Relaxed structures from a DFT study of MeOH adsorbed on TiN(111), with a full layer of O in the places of the next N, and H on one O in three

They can include metastable forms and reference structures, such as a clean host or a free molecule. Learned potentials proposed many of the starting structures, and made any amorphous part.

A slab (CH8N36O25Ti48), relaxed in r2SCAN+rVV10 with the first 48 atoms held:
118
Lattice="10.3475 0 0 -5.1737 8.9612 0 0 0 27" pbc="T T F"
O 1.725 0 5
O 6.898 0 5
O -0.862 1.494 5
O 4.311 1.494 5
O 1.725 2.987 5
O 6.898 2.987 5
O -0.862 4.481 5
O 4.311 4.481 5
O -3.449 5.974 5
O 1.725 5.974 5
O -0.862 7.468 5
O 4.311 7.468 5
Ti 3.449 0 5.95
Ti 8.623 0 5.95
Ti 0.862 1.494 5.95
Ti 6.036 1.494 5.95
Ti -1.725 2.987 5.95
Ti 3.449 2.987 5.95
Ti 0.862 4.481 5.95
Ti 6.036 4.481 5.95
Ti -1.725 5.974 5.95
Ti 3.449 5.974 5.95
Ti -4.311 7.468 5.95
Ti 0.862 7.468 5.95
N 0 0 7.17
N 5.174 0 7.17
N 2.587 1.494 7.17
N 7.761 1.494 7.17
N 0 2.987 7.17
N 5.174 2.987 7.17
N -2.587 4.481 7.17
N 2.587 4.481 7.17
N 0 5.974 7.17
N 5.174 5.974 7.17
N -2.587 7.468 7.17
N 2.587 7.468 7.17
Ti 1.725 0 8.389
Ti 6.898 0 8.389
Ti -0.862 1.494 8.389
Ti 4.311 1.494 8.389
Ti 1.725 2.987 8.389
Ti 6.898 2.987 8.389
Ti -0.862 4.481 8.389
Ti 4.311 4.481 8.389
Ti -3.449 5.974 8.389
Ti 1.725 5.974 8.389
Ti -0.862 7.468 8.389
Ti 4.311 7.468 8.389
N 0.861 1.497 9.617
N 6.034 1.497 9.617
N -1.719 2.987 9.615
N 3.454 2.987 9.617
N 0.861 4.476 9.613
N 6.034 4.477 9.613
N -1.727 5.978 9.615
N 3.447 5.979 9.616
N -4.308 7.469 9.615
N 0.866 7.468 9.616
N -1.726 8.958 9.613
N 3.447 8.959 9.615
Ti 2.587 1.491 10.841
Ti 7.76 1.496 10.842
Ti 2.588 4.479 10.839
Ti 7.761 4.474 10.834
Ti -0.002 5.971 10.836
Ti 5.17 5.972 10.836
Ti 0 8.96 10.84
Ti 5.174 8.958 10.84
Ti 0.002 2.989 10.858
Ti 5.178 2.993 10.859
Ti -2.586 7.471 10.855
Ti 2.586 7.472 10.855
N -0.857 1.503 12.07
N 4.313 1.497 12.073
N 1.711 2.988 12.07
N 6.886 2.987 12.071
N -0.855 4.467 12.067
N 4.316 4.47 12.068
N -3.449 5.981 12.059
N 1.73 5.983 12.068
N -0.873 7.475 12.064
N 4.3 7.468 12.072
N -3.44 8.951 12.072
N 1.732 8.95 12.071
Ti 6.076 1.424 13.249
Ti 3.369 2.988 13.249
Ti 6.074 4.548 13.245
Ti -1.683 5.927 13.222
Ti 3.481 0.058 13.286
Ti 8.663 0.075 13.26
Ti 0.902 1.425 13.251
Ti 8.542 2.994 13.252
Ti 0.904 4.555 13.259
Ti 3.498 5.907 13.25
Ti 0.78 7.467 13.252
Ti 5.97 7.476 13.258
O 2.586 1.495 14.272
O 7.759 1.494 14.273
O -2.589 4.491 14.3
O 2.586 4.48 14.271
O -0.005 5.969 14.265
O 5.18 5.971 14.275
O 0.002 8.958 14.272
O 5.169 8.958 14.272
O -0.001 2.987 14.385
O 5.171 2.985 14.385
O -2.591 7.457 14.363
O 2.584 7.465 14.383
H 0.008 2.981 15.348
H 5.151 2.96 15.347
H -2.604 7.178 15.325
H 2.565 7.461 15.346
H -2.631 5.332 15.948
O -2.643 6.09 16.566
H 5.619 6.041 16.679
C 6.498 6.034 17.329
H 6.484 5.142 17.963
H -3.865 6.915 17.969

A slab (CH8N36O25Ti48), relaxed in r2SCAN+rVV10 with the first 48 atoms held:
118
Lattice="10.3475 0 0 -5.1737 8.9612 0 0 0 27" pbc="T T F"
O 1.725 0 5
O 6.898 0 5
O -0.862 1.494 5
O 4.311 1.494 5
O 1.725 2.987 5
O 6.898 2.987 5
O -0.862 4.481 5
O 4.311 4.481 5
O -3.449 5.974 5
O 1.725 5.974 5
O -0.862 7.468 5
O 4.311 7.468 5
Ti 3.449 0 5.95
Ti 8.623 0 5.95
Ti 0.862 1.494 5.95
Ti 6.036 1.494 5.95
Ti -1.725 2.987 5.95
Ti 3.449 2.987 5.95
Ti 0.862 4.481 5.95
Ti 6.036 4.481 5.95
Ti -1.725 5.974 5.95
Ti 3.449 5.974 5.95
Ti -4.311 7.468 5.95
Ti 0.862 7.468 5.95
N 0 0 7.17
N 5.174 0 7.17
N 2.587 1.494 7.17
N 7.761 1.494 7.17
N 0 2.987 7.17
N 5.174 2.987 7.17
N -2.587 4.481 7.17
N 2.587 4.481 7.17
N 0 5.974 7.17
N 5.174 5.974 7.17
N -2.587 7.468 7.17
N 2.587 7.468 7.17
Ti 1.725 0 8.389
Ti 6.898 0 8.389
Ti -0.862 1.494 8.389
Ti 4.311 1.494 8.389
Ti 1.725 2.987 8.389
Ti 6.898 2.987 8.389
Ti -0.862 4.481 8.389
Ti 4.311 4.481 8.389
Ti -3.449 5.974 8.389
Ti 1.725 5.974 8.389
Ti -0.862 7.468 8.389
Ti 4.311 7.468 8.389
N 0.859 1.498 9.615
N 6.035 1.497 9.615
N -1.721 2.988 9.616
N 3.453 2.987 9.615
N 0.859 4.478 9.613
N 6.034 4.478 9.613
N -1.727 5.978 9.617
N 3.448 5.978 9.616
N -4.308 7.467 9.617
N 0.867 7.468 9.616
N -1.727 8.958 9.613
N 3.448 8.958 9.615
Ti 0.002 0 10.842
Ti 2.581 1.491 10.834
Ti 7.758 1.492 10.838
Ti 2.585 4.477 10.836
Ti 7.759 4.48 10.84
Ti -0.002 5.974 10.839
Ti 5.172 5.973 10.842
Ti -0.001 8.958 10.836
Ti 0.002 2.989 10.857
Ti 5.176 2.989 10.855
Ti -2.584 7.474 10.859
Ti 2.591 7.469 10.855
N -0.856 1.502 12.069
N 4.318 1.497 12.06
N 1.709 2.987 12.067
N 6.884 2.989 12.072
N -0.855 4.47 12.069
N 4.323 4.476 12.064
N -3.447 5.978 12.074
N 1.73 5.984 12.068
N -0.875 7.467 12.069
N 4.299 7.469 12.071
N -3.443 8.951 12.071
N 1.73 8.952 12.072
Ti 3.49 0.067 13.248
Ti 3.389 2.998 13.219
Ti 8.544 2.988 13.248
Ti -1.683 5.905 13.249
Ti 8.668 0.071 13.258
Ti 0.909 1.427 13.252
Ti 6.077 1.438 13.263
Ti 6.072 4.537 13.284
Ti 0.905 4.553 13.256
Ti 3.489 5.904 13.251
Ti 0.779 7.476 13.252
Ti 5.956 7.466 13.252
O 0.001 -0.001 14.274
O 5.168 0.004 14.271
O 2.596 1.496 14.3
O 7.763 1.489 14.268
O -2.584 4.48 14.271
O 2.586 4.474 14.269
O 0.001 5.972 14.271
O 5.169 5.972 14.275
O -0.001 2.986 14.386
O 5.169 2.977 14.362
O -2.586 7.465 14.384
O 2.584 7.467 14.383
H 4.932 2.827 15.324
H -0.033 2.985 15.347
H -2.581 7.449 15.347
H 2.578 7.474 15.346
H 3.369 1.859 15.946
O 4.005 2.272 16.564
H 2.843 4.008 16.635
C 3.317 3.283 17.303
H 4.059 3.792 17.916
H 2.566 2.836 17.961

A slab (CH8N36O25Ti48), relaxed in r2SCAN+rVV10 with the first 48 atoms held:
118
Lattice="10.3475 0 0 -5.1737 8.9612 0 0 0 27" pbc="T T F"
O 1.725 0 5
O 6.898 0 5
O -0.862 1.494 5
O 4.311 1.494 5
O 1.725 2.987 5
O 6.898 2.987 5
O -0.862 4.481 5
O 4.311 4.481 5
O -3.449 5.974 5
O 1.725 5.974 5
O -0.862 7.468 5
O 4.311 7.468 5
Ti 3.449 0 5.95
Ti 8.623 0 5.95
Ti 0.862 1.494 5.95
Ti 6.036 1.494 5.95
Ti -1.725 2.987 5.95
Ti 3.449 2.987 5.95
Ti 0.862 4.481 5.95
Ti 6.036 4.481 5.95
Ti -1.725 5.974 5.95
Ti 3.449 5.974 5.95
Ti -4.311 7.468 5.95
Ti 0.862 7.468 5.95
N 0 0 7.17
N 5.174 0 7.17
N 2.587 1.494 7.17
N 7.761 1.494 7.17
N 0 2.987 7.17
N 5.174 2.987 7.17
N -2.587 4.481 7.17
N 2.587 4.481 7.17
N 0 5.974 7.17
N 5.174 5.974 7.17
N -2.587 7.468 7.17
N 2.587 7.468 7.17
Ti 1.725 0 8.389
Ti 6.898 0 8.389
Ti -0.862 1.494 8.389
Ti 4.311 1.494 8.389
Ti 1.725 2.987 8.389
Ti 6.898 2.987 8.389
Ti -0.862 4.481 8.389
Ti 4.311 4.481 8.389
Ti -3.449 5.974 8.389
Ti 1.725 5.974 8.389
Ti -0.862 7.468 8.389
Ti 4.311 7.468 8.389
N 0.86 1.498 9.616
N 6.034 1.497 9.617
N -1.721 2.988 9.616
N 3.454 2.986 9.615
N 0.861 4.478 9.614
N 6.034 4.476 9.613
N -1.725 5.978 9.617
N 3.448 5.978 9.615
N -4.307 7.468 9.615
N 0.866 7.468 9.616
N -1.726 8.957 9.615
N 3.447 8.959 9.612
Ti 0.001 0 10.836
Ti 2.587 1.492 10.838
Ti 7.762 1.491 10.839
Ti 2.59 4.479 10.837
Ti 7.759 4.481 10.842
Ti 0 5.973 10.842
Ti 5.177 5.97 10.834
Ti 0 8.959 10.84
Ti 0 2.992 10.856
Ti 5.174 2.99 10.858
Ti -2.59 7.47 10.857
Ti 2.587 7.47 10.855
N -0.859 1.5 12.07
N 4.315 1.503 12.068
N 1.711 2.987 12.07
N 6.885 2.988 12.07
N -0.856 4.469 12.072
N 4.32 4.467 12.067
N -3.445 5.982 12.07
N 1.721 5.984 12.064
N -0.869 7.468 12.075
N 4.302 7.471 12.06
N 1.73 8.948 12.072
N -3.442 8.951 12.068
Ti 6.075 1.426 13.247
Ti 3.367 2.988 13.25
Ti 3.471 5.917 13.217
Ti 5.959 7.47 13.242
Ti 3.489 0.072 13.257
Ti 8.652 0.064 13.269
Ti 0.897 1.418 13.25
Ti 8.541 2.991 13.251
Ti 0.904 4.552 13.259
Ti 6.071 4.555 13.258
Ti -1.683 5.905 13.252
Ti 0.797 7.471 13.278
O 5.167 0.001 14.272
O 2.584 1.492 14.271
O 7.759 1.494 14.268
O 2.588 4.48 14.269
O 7.756 4.479 14.273
O -0.001 5.968 14.275
O 5.164 5.978 14.3
O 5.168 8.951 14.271
O -0.003 2.983 14.384
O 5.17 2.984 14.386
O -2.589 7.467 14.384
O 2.593 7.465 14.363
H -0.015 2.967 15.346
H 5.179 2.951 15.348
H 2.836 7.33 15.325
H -2.587 7.473 15.347
H 4.463 6.464 15.941
H 2.876 4.926 16.646
O 3.788 6.803 16.563
C 3.275 5.698 17.309
H 2.473 6.081 17.939
H 4.051 5.273 17.951

A slab (CH8N36O25Ti48), relaxed in r2SCAN+rVV10 with the first 48 atoms held:
118
Lattice="10.3475 0 0 -5.1737 8.9612 0 0 0 27" pbc="T T F"
O 1.725 0 5
O 6.898 0 5
O -0.862 1.494 5
O 4.311 1.494 5
O 1.725 2.987 5
O 6.898 2.987 5
O -0.862 4.481 5
O 4.311 4.481 5
O -3.449 5.974 5
O 1.725 5.974 5
O -0.862 7.468 5
O 4.311 7.468 5
Ti 3.449 0 5.95
Ti 8.623 0 5.95
Ti 0.862 1.494 5.95
Ti 6.036 1.494 5.95
Ti -1.725 2.987 5.95
Ti 3.449 2.987 5.95
Ti 0.862 4.481 5.95
Ti 6.036 4.481 5.95
Ti -1.725 5.974 5.95
Ti 3.449 5.974 5.95
Ti -4.311 7.468 5.95
Ti 0.862 7.468 5.95
N 0 0 7.17
N 5.174 0 7.17
N 2.587 1.494 7.17
N 7.761 1.494 7.17
N 0 2.987 7.17
N 5.174 2.987 7.17
N -2.587 4.481 7.17
N 2.587 4.481 7.17
N 0 5.974 7.17
N 5.174 5.974 7.17
N -2.587 7.468 7.17
N 2.587 7.468 7.17
Ti 1.725 0 8.389
Ti 6.898 0 8.389
Ti -0.862 1.494 8.389
Ti 4.311 1.494 8.389
Ti 1.725 2.987 8.389
Ti 6.898 2.987 8.389
Ti -0.862 4.481 8.389
Ti 4.311 4.481 8.389
Ti -3.449 5.974 8.389
Ti 1.725 5.974 8.389
Ti -0.862 7.468 8.389
Ti 4.311 7.468 8.389
N 0.86 1.497 9.617
N 6.034 1.497 9.615
N -1.721 2.988 9.616
N 3.452 2.987 9.615
N 0.86 4.476 9.614
N 6.034 4.478 9.612
N -1.725 5.979 9.615
N 3.448 5.978 9.615
N -4.306 7.469 9.615
N 0.867 7.469 9.617
N -1.726 8.958 9.615
N 3.447 8.958 9.615
Ti 5.174 0.001 10.84
Ti 2.586 1.495 10.84
Ti 7.759 1.494 10.84
Ti -2.588 4.482 10.836
Ti 2.584 4.481 10.837
Ti 0 5.974 10.838
Ti 5.173 5.978 10.835
Ti 5.173 8.957 10.841
Ti 0 2.987 10.855
Ti 5.175 2.988 10.856
Ti -2.585 7.47 10.858
Ti 2.591 7.466 10.857
N -0.856 1.502 12.07
N 4.319 1.501 12.071
N 1.713 2.986 12.072
N 6.888 2.98 12.064
N -0.855 4.469 12.069
N 4.314 4.471 12.06
N -3.443 5.985 12.066
N 1.728 5.983 12.067
N -0.876 7.467 12.07
N 4.3 7.468 12.071
N -3.443 8.949 12.072
N 1.728 8.956 12.074
Ti 6.077 4.528 13.228
Ti 3.488 5.907 13.239
Ti 0.781 7.468 13.248
Ti 3.489 0.07 13.258
Ti 8.664 0.071 13.256
Ti 0.902 1.421 13.253
Ti 6.069 1.437 13.279
Ti 3.382 2.981 13.255
Ti 8.54 2.99 13.252
Ti 0.91 4.549 13.257
Ti -1.684 5.902 13.252
Ti 5.956 7.461 13.252
O 2.583 1.491 14.271
O 7.763 1.49 14.272
O 2.592 4.478 14.275
O 7.755 4.48 14.264
O 0 5.969 14.27
O 5.171 5.959 14.3
O -0.001 8.953 14.272
O 5.172 8.955 14.273
O -0.003 2.984 14.384
O 5.17 2.991 14.363
O -2.587 7.462 14.386
O 2.583 7.465 14.384
H -0.022 2.976 15.346
H 5.153 3.265 15.326
H -2.579 7.457 15.348
H 2.563 7.479 15.346
H 5.108 5.11 15.953
O 5.098 4.35 16.569
H 3.013 4.39 16.67
C 3.888 4.39 17.325
H 3.871 3.499 17.951
H 3.867 5.272 17.972

A slab (CH8N36O25Ti48), relaxed in rev-vdW-DF2 with the first 48 atoms held:
118
Lattice="10.362 0 0 -5.181 8.9737 0 0 0 27.0378" pbc="T T F"
O 1.727 0 5.007
O 6.908 0 5.007
O -0.863 1.496 5.007
O 4.317 1.496 5.007
O 1.727 2.991 5.007
O 6.908 2.991 5.007
O -0.863 4.487 5.007
O 4.317 4.487 5.007
O -3.454 5.982 5.007
O 1.727 5.982 5.007
O -0.863 7.479 5.007
O 4.317 7.479 5.007
Ti 3.454 0 5.958
Ti 8.635 0 5.958
Ti 0.863 1.496 5.958
Ti 6.045 1.496 5.958
Ti -1.727 2.991 5.958
Ti 3.454 2.991 5.958
Ti 0.863 4.487 5.958
Ti 6.045 4.487 5.958
Ti -1.727 5.982 5.958
Ti 3.454 5.982 5.958
Ti -4.317 7.479 5.958
Ti 0.863 7.479 5.958
N 0 0 7.18
N 5.181 0 7.18
N 2.591 1.496 7.18
N 7.772 1.496 7.18
N 0 2.991 7.18
N 5.181 2.991 7.18
N -2.591 4.487 7.18
N 2.591 4.487 7.18
N 0 5.982 7.18
N 5.181 5.982 7.18
N -2.591 7.479 7.18
N 2.591 7.479 7.18
Ti 1.727 0 8.401
Ti 6.908 0 8.401
Ti -0.863 1.496 8.401
Ti 4.317 1.496 8.401
Ti 1.727 2.991 8.401
Ti 6.908 2.991 8.401
Ti -0.863 4.487 8.401
Ti 4.317 4.487 8.401
Ti -3.454 5.982 8.401
Ti 1.727 5.982 8.401
Ti -0.863 7.479 8.401
Ti 4.317 7.479 8.401
N 0.861 1.5 9.628
N 6.044 1.499 9.628
N -1.723 2.993 9.63
N 3.458 2.991 9.628
N 0.86 4.484 9.626
N 6.043 4.484 9.627
N -1.729 5.987 9.63
N 3.453 5.986 9.629
N -4.313 7.478 9.63
N 0.869 7.479 9.629
N -1.729 8.971 9.627
N 3.453 8.971 9.628
Ti 2.585 1.494 10.849
Ti 0.003 0.001 10.857
Ti 7.769 1.495 10.853
Ti 0.001 2.993 10.872
Ti 5.183 2.993 10.87
Ti 2.588 4.485 10.851
Ti 7.77 4.487 10.855
Ti -0.001 5.983 10.854
Ti 5.18 5.983 10.856
Ti -2.588 7.484 10.874
Ti 2.594 7.479 10.87
Ti 0 8.972 10.851
N -0.857 1.505 12.084
N 4.324 1.5 12.074
N 1.711 2.991 12.081
N 6.894 2.993 12.086
N -0.856 4.477 12.084
N 4.329 4.483 12.078
N -3.452 5.986 12.089
N 1.732 5.993 12.083
N -0.875 7.477 12.083
N 4.305 7.479 12.086
N -3.448 8.964 12.086
N 1.733 8.965 12.086
Ti 3.395 3.002 13.234
Ti 3.495 0.067 13.265
Ti 8.68 0.071 13.274
Ti 0.91 1.429 13.27
Ti 6.084 1.442 13.28
Ti 8.557 2.992 13.265
Ti 6.079 4.543 13.302
Ti 0.906 4.559 13.273
Ti -1.687 5.914 13.267
Ti 3.493 5.913 13.269
Ti 0.781 7.487 13.269
Ti 5.965 7.477 13.269
O 0.001 0 14.3
O 5.175 0.004 14.296
O 2.6 1.5 14.327
O 7.773 1.492 14.294
O -2.587 4.486 14.298
O 2.59 4.481 14.294
O 0.001 5.98 14.296
O 5.176 5.98 14.302
O -0.001 2.991 14.411
O 5.175 2.982 14.388
O -2.589 7.476 14.41
O 2.588 7.478 14.408
H 4.935 2.839 15.363
H -0.035 2.991 15.383
H -2.584 7.463 15.382
H 2.582 7.487 15.381
H 3.349 1.881 15.976
O 3.992 2.293 16.606
H 2.847 4.053 16.695
C 3.31 3.307 17.36
H 2.542 2.857 18.01
H 4.06 3.799 17.991

A slab (CH8N36O25Ti48), relaxed in vdW-DF2 with the first 48 atoms held:
118
Lattice="10.6041 0 0 -5.3021 9.1834 0 0 0 27.6696" pbc="T T F"
O 1.768 0 5.124
O 7.069 0 5.124
O -0.883 1.531 5.124
O 4.418 1.531 5.124
O 1.768 3.061 5.124
O 7.069 3.061 5.124
O -0.883 4.592 5.124
O 4.418 4.592 5.124
O -3.535 6.122 5.124
O 1.768 6.122 5.124
O -0.883 7.653 5.124
O 4.418 7.653 5.124
Ti 3.534 0 6.098
Ti 8.837 0 6.098
Ti 0.883 1.531 6.098
Ti 6.186 1.531 6.098
Ti -1.768 3.061 6.098
Ti 3.534 3.061 6.098
Ti 0.883 4.592 6.098
Ti 6.186 4.592 6.098
Ti -1.768 6.122 6.098
Ti 3.534 6.122 6.098
Ti -4.418 7.653 6.098
Ti 0.883 7.653 6.098
N 0 0 7.348
N 5.302 0 7.348
N 2.651 1.531 7.348
N 7.953 1.531 7.348
N 0 3.061 7.348
N 5.302 3.061 7.348
N -2.651 4.592 7.348
N 2.651 4.592 7.348
N 0 6.122 7.348
N 5.302 6.122 7.348
N -2.651 7.653 7.348
N 2.651 7.653 7.348
Ti 1.768 0 8.597
Ti 7.069 0 8.597
Ti -0.883 1.531 8.597
Ti 4.418 1.531 8.597
Ti 1.768 3.061 8.597
Ti 7.069 3.061 8.597
Ti -0.883 4.592 8.597
Ti 4.418 4.592 8.597
Ti -3.535 6.122 8.597
Ti 1.768 6.122 8.597
Ti -0.883 7.653 8.597
Ti 4.418 7.653 8.597
N 0.88 4.588 9.85
N -1.77 9.18 9.85
N 0.881 1.536 9.851
N 6.185 1.535 9.851
N -1.763 3.062 9.853
N 3.539 3.062 9.851
N 6.184 4.588 9.851
N -1.77 6.127 9.853
N 3.533 6.127 9.852
N -4.414 7.653 9.854
N 0.889 7.654 9.853
N 3.533 9.179 9.852
Ti 0.003 0 11.101
Ti 2.645 1.529 11.093
Ti 7.95 1.529 11.098
Ti 0.002 3.064 11.132
Ti 5.305 3.064 11.13
Ti 2.649 4.589 11.094
Ti 7.951 4.592 11.1
Ti -0.001 6.122 11.098
Ti 5.301 6.121 11.102
Ti -2.647 7.66 11.133
Ti 2.656 7.654 11.13
Ti -0.001 9.182 11.097
N -0.878 1.538 12.365
N 4.424 1.533 12.356
N 1.753 3.061 12.363
N 7.058 3.062 12.368
N -0.877 4.583 12.366
N 4.428 4.588 12.36
N -3.532 6.125 12.37
N 1.772 6.13 12.364
N -0.894 7.652 12.365
N 4.408 7.654 12.368
N -3.528 9.175 12.368
N 1.773 9.176 12.368
Ti 3.462 3.071 13.545
Ti 3.581 0.081 13.579
Ti 8.89 0.082 13.587
Ti 0.939 1.453 13.582
Ti 6.235 1.464 13.593
Ti 8.748 3.062 13.576
Ti 0.934 4.676 13.586
Ti 6.231 4.662 13.614
Ti -1.719 6.043 13.579
Ti 3.581 6.041 13.581
Ti 0.789 7.662 13.58
Ti 6.094 7.651 13.581
O 0.002 0 14.609
O 5.298 0.004 14.605
O 2.659 1.534 14.631
O 7.956 1.526 14.604
O -2.648 4.591 14.607
O 2.65 4.586 14.604
O 0.002 6.12 14.606
O 5.299 6.119 14.611
O 0.001 3.061 14.725
O 5.299 3.054 14.702
O -2.649 7.651 14.723
O 2.65 7.652 14.722
H 5.111 2.95 15.672
H -0.028 3.061 15.695
H -2.645 7.64 15.694
H 2.644 7.658 15.692
H 3.435 1.951 16.444
O 4.063 2.397 17.05
H 2.884 4.149 17.067
C 3.338 3.443 17.766
H 2.572 3.003 18.41
H 4.071 3.957 18.384
